Relaxed structures: I4/mmm WSi2(101) on C2/m BaBiO3(010)

4 cells of WSi2(101) on 1 of BaBiO3(010), with [010] along [001]; the film is strained by +2.7% and −3.3% in the plane and +0.6% along its normal. The learned potential PET-MAD placed the film on the substrate, for up to three pairs of terminations. DFT then relaxed up to 6 Å on each side of the interface, with the rest of the substrate held and the rest of the film rigid, and the same atoms of each slab alone.

The interface (16 Ba, 16 Bi, 48 O, 32 Si and 16 W atoms), relaxed in r2SCAN+rVV10:
128
Lattice="6.1956 0 0 0.0505 8.6554 0 0 0 50.4" pbc="T T F"
O 0.799 4.289 7.212
O 4.743 8.6 7.161
Bi 2.671 4.323 8.013
Ba 5.872 2.233 8.234
Ba 6.044 6.508 8.197
O 3.058 2.104 8.348
O 2.702 6.595 8.282
Bi 3.095 8.654 8.329
O 1.113 0.15 9.181
O 4.877 4.588 9.724
O 1.801 4.191 9.972
O 4.157 8.526 10.092
O 5.859 2.278 11.228
Bi 6.13 0.001 11.268
Ba 3.089 2.202 11.289
Bi 0.043 4.358 11.251
O 0.414 6.435 11.332
Ba 3.133 6.36 11.269
O 1.504 3.981 12.749
O 4.742 4.675 12.749
O 1.619 0.347 12.842
O 4.627 8.308 12.842
Bi 3.098 0 14.329
O 3.562 2.077 14.329
Ba 0.053 2.172 14.329
Bi 3.123 4.328 14.329
Ba 6.193 6.483 14.329
O 2.684 6.579 14.329
O 1.619 0.347 15.816
O 4.627 8.308 15.816
O 1.504 3.981 15.908
O 4.742 4.675 15.908
Bi 0 0 17.395
Ba 3.07 2.155 17.395
O 5.757 2.251 17.395
Bi 0.025 4.328 17.395
O 0.49 6.404 17.395
Ba 3.176 6.5 17.395
O 1.504 3.981 18.882
O 4.742 4.675 18.882
O 1.619 0.347 18.975
O 4.627 8.308 18.975
Bi 3.098 0 20.462
O 3.562 2.077 20.462
Ba 0.053 2.172 20.462
Bi 3.123 4.328 20.462
Ba 6.193 6.483 20.462
O 2.684 6.579 20.462
O 1.619 0.347 21.949
O 4.627 8.308 21.949
O 1.504 3.981 22.041
O 4.742 4.675 22.041
Bi 0 0 23.528
Ba 3.07 2.155 23.528
O 5.757 2.251 23.528
Bi 0.025 4.328 23.528
O 0.49 6.404 23.528
Ba 3.176 6.5 23.528
O 1.504 3.981 25.015
O 4.742 4.675 25.015
O 1.619 0.347 25.108
O 4.627 8.308 25.108
Bi 3.099 0.005 26.596
O 3.555 2.113 26.646
Ba 0.06 2.192 26.608
Bi 3.131 4.33 26.57
Ba 6.197 6.501 26.605
O 2.715 6.549 26.654
O 1.603 0.315 28.232
O 4.685 4.651 28.221
O 1.65 4.04 28.319
O 4.616 8.369 28.314
O 5.773 2.175 29.262
O 0.481 6.509 29.26
Ba 3.183 2.154 29.475
Ba 3.083 6.467 29.468
Bi 0.015 0.043 29.662
Bi 0.03 4.372 29.664
O 2.368 0.645 31.538
O 3.978 4.976 31.536
Si 5.56 8.094 32.547
Si 3.989 3.696 32.567
Si 0.842 3.777 32.553
Si 2.396 8.014 32.562
W 2.394 1.928 33.461
W 5.516 1.943 33.521
W 0.865 6.265 33.525
W 3.987 6.258 33.467
Si 0.844 0.107 34.416
Si 3.937 0.103 34.4
Si 2.424 4.431 34.406
Si 5.514 4.435 34.418
Si 0.864 2.586 35.419
Si 3.956 2.577 35.418
Si 2.433 6.905 35.419
Si 5.526 6.913 35.421
W 2.401 0.734 36.431
W 5.494 0.726 36.44
W 0.876 5.054 36.443
W 3.969 5.061 36.431
Si 2.415 3.197 37.426
Si 5.509 3.193 37.426
Si 0.891 7.521 37.426
Si 3.986 7.526 37.426
Si 0.852 1.322 38.43
Si 3.95 1.322 38.43
Si 2.426 5.649 38.43
Si 5.524 5.649 38.43
W 0.867 3.802 39.398
W 3.965 3.802 39.398
W 2.441 8.13 39.398
W 5.539 8.13 39.398
Si 2.408 1.957 40.416
Si 5.506 1.957 40.416
Si 0.885 6.285 40.416
Si 3.982 6.285 40.416
Si 0.847 0.092 41.422
Si 3.945 0.092 41.422
Si 2.421 4.42 41.422
Si 5.519 4.42 41.422
W 0.864 2.574 42.315
W 3.962 2.574 42.315
W 2.438 6.902 42.315
W 5.536 6.902 42.315
Si 2.404 0.74 43.299
Si 5.502 0.74 43.299
Si 0.88 5.068 43.299
Si 3.978 5.068 43.299

The slab of C2/m BaBiO3(010) alone (16 Ba, 16 Bi and 48 O atoms), relaxed in r2SCAN+rVV10:
80
Lattice="6.1956 0 0 0.0505 8.6554 0 0 0 38.4" pbc="T T F"
O 4.743 8.6 7.432
O 0.799 4.289 7.483
Bi 2.671 4.323 8.283
Ba 5.872 2.233 8.505
Ba 6.044 6.508 8.468
O 3.058 2.104 8.618
O 2.702 6.595 8.553
Bi 3.095 8.654 8.6
O 1.113 0.15 9.452
O 4.877 4.588 9.994
O 1.801 4.191 10.243
O 4.157 8.526 10.363
Bi 6.13 0.001 11.539
O 5.859 2.278 11.499
Bi 0.043 4.358 11.522
Ba 3.133 6.36 11.539
Ba 3.089 2.202 11.56
O 0.414 6.435 11.603
O 1.504 3.981 13.02
O 4.742 4.675 13.02
O 1.619 0.347 13.113
O 4.627 8.308 13.113
Bi 3.098 0 14.6
O 3.562 2.077 14.6
Ba 0.053 2.172 14.6
Bi 3.123 4.328 14.6
Ba 6.193 6.483 14.6
O 2.684 6.579 14.6
O 1.619 0.347 16.087
O 4.627 8.308 16.087
O 1.504 3.981 16.179
O 4.742 4.675 16.179
Bi 0 0 17.666
Ba 3.07 2.155 17.666
O 5.757 2.251 17.666
Bi 0.025 4.328 17.666
O 0.49 6.404 17.666
Ba 3.176 6.5 17.666
O 1.619 0.347 19.246
O 1.504 3.981 19.153
O 4.742 4.675 19.153
O 4.627 8.308 19.246
Bi 3.098 0 20.733
O 3.562 2.077 20.733
Ba 0.053 2.172 20.733
Bi 3.123 4.328 20.733
Ba 6.193 6.483 20.733
O 2.684 6.579 20.733
O 1.619 0.347 22.22
O 4.627 8.308 22.22
O 1.504 3.981 22.312
O 4.742 4.675 22.312
Bi 0 0 23.799
Ba 3.07 2.155 23.799
O 5.757 2.251 23.799
Bi 0.025 4.328 23.799
O 0.49 6.404 23.799
Ba 3.176 6.5 23.799
O 1.504 3.981 25.286
O 4.742 4.675 25.286
O 1.619 0.347 25.379
O 4.627 8.308 25.379
O 2.767 6.545 26.809
Ba 0.033 2.115 26.852
O 3.467 2.059 26.898
Bi 3.198 4.326 26.853
Ba 0.049 6.617 26.857
Bi 3.134 8.629 26.876
O 5.179 4.464 28.051
O 1.332 0.131 28.172
O 4.512 8.415 28.396
O 2.007 4.167 28.967
O 0.043 2.228 29.722
Bi 0.084 4.334 29.794
O 0.484 6.399 29.768
Ba 3.454 2.086 29.871
Ba 3.334 6.473 29.894
Bi 0.449 0.002 30.125
O 2.329 0.037 30.91
O 4.653 4.399 30.974

The strained slab of I4/mmm WSi2(101) alone (32 Si and 16 W atoms), relaxed in r2SCAN+rVV10:
48
Lattice="6.1956 0 0 0.0505 8.6554 0 0 0 24" pbc="T T F"
Si 0.884 3.818 6.587
Si 3.981 3.818 6.587
Si 2.458 8.146 6.587
Si 5.556 8.146 6.587
W 2.422 2.006 7.587
W 5.52 2.006 7.587
W 0.899 6.334 7.587
W 3.996 6.334 7.587
Si 0.864 0.171 8.446
Si 3.962 0.171 8.446
Si 2.438 4.498 8.446
Si 5.536 4.498 8.446
Si 0.877 2.633 9.49
Si 3.974 2.633 9.49
Si 2.451 6.961 9.49
Si 5.549 6.961 9.49
W 2.416 0.77 10.514
W 5.514 0.77 10.514
W 0.892 5.098 10.514
W 3.99 5.098 10.514
Si 2.431 3.236 11.485
Si 5.529 3.236 11.485
Si 0.907 7.564 11.485
Si 4.005 7.564 11.485
Si 0.87 1.365 12.499
Si 3.967 1.365 12.499
Si 2.444 5.692 12.499
Si 5.542 5.692 12.499
W 0.884 3.846 13.467
W 3.982 3.846 13.467
W 2.459 8.173 13.467
W 5.556 8.173 13.467
Si 2.426 2 14.485
Si 5.524 2 14.485
Si 0.902 6.328 14.485
Si 4 6.328 14.485
Si 0.865 0.136 15.492
Si 3.963 0.136 15.492
Si 2.439 4.463 15.492
Si 5.537 4.463 15.492
W 0.881 2.617 16.385
W 3.979 2.617 16.385
W 2.456 6.945 16.385
W 5.553 6.945 16.385
Si 2.421 0.784 17.368
Si 5.519 0.784 17.368
Si 0.898 5.111 17.368
Si 3.995 5.111 17.368

The interface (16 Ba, 16 Bi, 48 O, 32 Si and 16 W atoms), relaxed in r2SCAN+rVV10:
128
Lattice="6.1956 0 0 0.0505 8.6554 0 0 0 50.4" pbc="T T F"
O 1.434 4.199 7.09
O 4.792 4.461 7.092
Bi 3.113 4.327 8.175
Bi 3.143 8.652 8.208
Ba 6.16 2.465 8.271
Ba 0.071 6.196 8.276
O 3.448 2.245 8.559
O 2.784 6.408 8.561
O 1.556 0.267 9.572
O 4.678 8.381 9.575
O 1.561 4.05 9.888
O 4.693 4.601 9.888
Bi 6.192 0.001 11.256
Ba 3.075 2.186 11.269
O 5.821 2.261 11.303
Bi 0.025 4.329 11.337
O 0.426 6.398 11.303
Ba 3.166 6.464 11.268
O 1.504 3.981 12.786
O 4.742 4.675 12.786
O 1.619 0.347 12.878
O 4.627 8.308 12.878
Bi 3.098 0 14.365
O 3.562 2.077 14.365
Ba 0.053 2.172 14.365
Bi 3.123 4.328 14.365
Ba 6.193 6.483 14.365
O 2.684 6.579 14.365
O 1.619 0.347 15.852
O 1.504 3.981 15.945
O 4.742 4.675 15.945
O 4.627 8.308 15.852
Bi 0 0 17.432
Ba 3.07 2.155 17.432
O 5.757 2.251 17.432
Bi 0.025 4.328 17.432
O 0.49 6.404 17.432
Ba 3.176 6.5 17.432
O 1.504 3.981 18.919
O 4.742 4.675 18.919
O 1.619 0.347 19.011
O 4.627 8.308 19.011
Bi 3.098 0 20.498
O 3.562 2.077 20.498
Ba 0.053 2.172 20.498
Bi 3.123 4.328 20.498
Ba 6.193 6.483 20.498
O 2.684 6.579 20.498
O 1.619 0.347 21.985
O 4.627 8.308 21.985
O 1.504 3.981 22.078
O 4.742 4.675 22.078
Bi 0 0 23.565
Ba 3.07 2.155 23.565
O 5.757 2.251 23.565
Bi 0.025 4.328 23.565
O 0.49 6.404 23.565
Ba 3.176 6.5 23.565
O 1.619 0.347 25.144
O 1.504 3.981 25.052
O 4.742 4.675 25.052
O 4.627 8.308 25.144
Bi 3.099 0.01 26.635
Ba 0.058 2.176 26.601
Bi 3.129 4.315 26.612
Ba 6.185 6.5 26.632
O 3.529 2.105 26.655
O 2.714 6.56 26.678
O 1.639 0.295 28.303
O 4.648 4.662 28.306
O 4.599 8.355 28.296
O 1.667 4.038 28.355
O 5.781 2.179 29.182
O 0.484 6.462 29.258
Ba 3.036 6.487 29.466
Ba 3.177 2.144 29.619
Bi 6.181 0.089 29.678
Bi 0.04 4.36 29.667
O 1.577 1.073 31.677
O 4.567 1.067 31.721
Si 3.086 4.223 32.564
Si 6.175 4.206 32.637
Si 1.566 8.389 32.631
Si 4.655 8.353 32.62
W 1.531 2.347 33.537
W 4.621 2.349 33.538
W 3.098 6.666 33.599
W 6.199 6.663 33.604
Si 3.067 0.515 34.501
Si 6.162 0.518 34.487
Si 1.554 4.822 34.484
Si 4.626 4.823 34.488
Si 3.079 2.979 35.48
Si 6.177 2.987 35.479
Si 1.547 7.313 35.513
Si 4.661 7.311 35.512
W 1.519 1.138 36.509
W 4.62 1.136 36.512
W 3.094 5.456 36.511
W 6.192 5.457 36.526
Si 1.535 3.598 37.5
Si 4.633 3.598 37.501
Si 3.109 7.929 37.506
Si 6.207 7.926 37.507
Si 3.072 1.724 38.508
Si 6.17 1.724 38.508
Si 1.548 6.052 38.508
Si 4.646 6.052 38.508
W 3.087 4.205 39.476
W 6.184 4.205 39.476
W 1.563 8.533 39.476
W 4.661 8.533 39.476
Si 1.53 2.36 40.494
Si 4.628 2.36 40.494
Si 3.104 6.688 40.494
Si 6.202 6.688 40.494
Si 3.067 0.495 41.5
Si 6.165 0.495 41.5
Si 1.543 4.823 41.5
Si 4.641 4.823 41.5
W 3.084 2.977 42.394
W 6.181 2.977 42.394
W 1.56 7.304 42.394
W 4.658 7.304 42.394
Si 1.526 1.143 43.377
Si 4.623 1.143 43.377
Si 3.1 5.471 43.377
Si 6.197 5.471 43.377

The slab of C2/m BaBiO3(010) alone (16 Ba, 16 Bi and 48 O atoms), relaxed in r2SCAN+rVV10:
80
Lattice="6.1956 0 0 0.0505 8.6554 0 0 0 38.4" pbc="T T F"
O 1.434 4.199 7.313
O 4.792 4.461 7.315
Bi 3.113 4.327 8.399
Bi 3.143 8.652 8.432
Ba 6.16 2.465 8.494
Ba 0.071 6.196 8.499
O 3.448 2.245 8.782
O 2.784 6.408 8.784
O 1.556 0.267 9.795
O 4.678 8.381 9.798
O 1.561 4.05 10.111
O 4.693 4.601 10.111
Bi 6.192 0.001 11.479
Ba 3.075 2.186 11.493
O 5.821 2.261 11.527
O 0.426 6.398 11.527
Ba 3.166 6.464 11.491
Bi 0.025 4.329 11.56
O 1.504 3.981 13.009
O 4.742 4.675 13.009
O 1.619 0.347 13.102
O 4.627 8.308 13.102
Bi 3.098 0 14.589
O 3.562 2.077 14.589
Ba 0.053 2.172 14.589
Bi 3.123 4.328 14.589
Ba 6.193 6.483 14.589
O 2.684 6.579 14.589
O 1.619 0.347 16.076
O 4.627 8.308 16.076
O 1.504 3.981 16.168
O 4.742 4.675 16.168
Bi 0 0 17.655
Ba 3.07 2.155 17.655
O 5.757 2.251 17.655
Bi 0.025 4.328 17.655
O 0.49 6.404 17.655
Ba 3.176 6.5 17.655
O 1.504 3.981 19.142
O 4.742 4.675 19.142
O 1.619 0.347 19.235
O 4.627 8.308 19.235
Bi 3.098 0 20.722
O 3.562 2.077 20.722
Ba 0.053 2.172 20.722
Bi 3.123 4.328 20.722
Ba 6.193 6.483 20.722
O 2.684 6.579 20.722
O 1.619 0.347 22.209
O 4.627 8.308 22.209
O 1.504 3.981 22.301
O 4.742 4.675 22.301
Bi 0 0 23.788
Ba 3.07 2.155 23.788
O 5.757 2.251 23.788
Bi 0.025 4.328 23.788
O 0.49 6.404 23.788
Ba 3.176 6.5 23.788
O 1.504 3.981 25.275
O 4.742 4.675 25.275
O 1.619 0.347 25.368
O 4.627 8.308 25.368
Ba 6.188 2.086 26.838
O 2.746 6.571 26.823
Bi 3.133 8.648 26.82
O 3.425 2.078 26.889
Bi 3.018 4.33 26.907
Ba 6.205 6.53 26.881
O 1.114 4.207 28.179
O 1.549 0.193 28.269
O 4.668 8.409 28.253
O 4.271 4.488 29.089
O 5.882 2.084 29.535
O 0.251 6.572 29.612
Ba 3.127 1.897 29.856
Bi 6.155 4.314 29.92
Ba 3.037 6.824 29.916
Bi 6.145 0.011 29.985
O 4.5 8.612 31.049
O 1.601 0.16 31.091
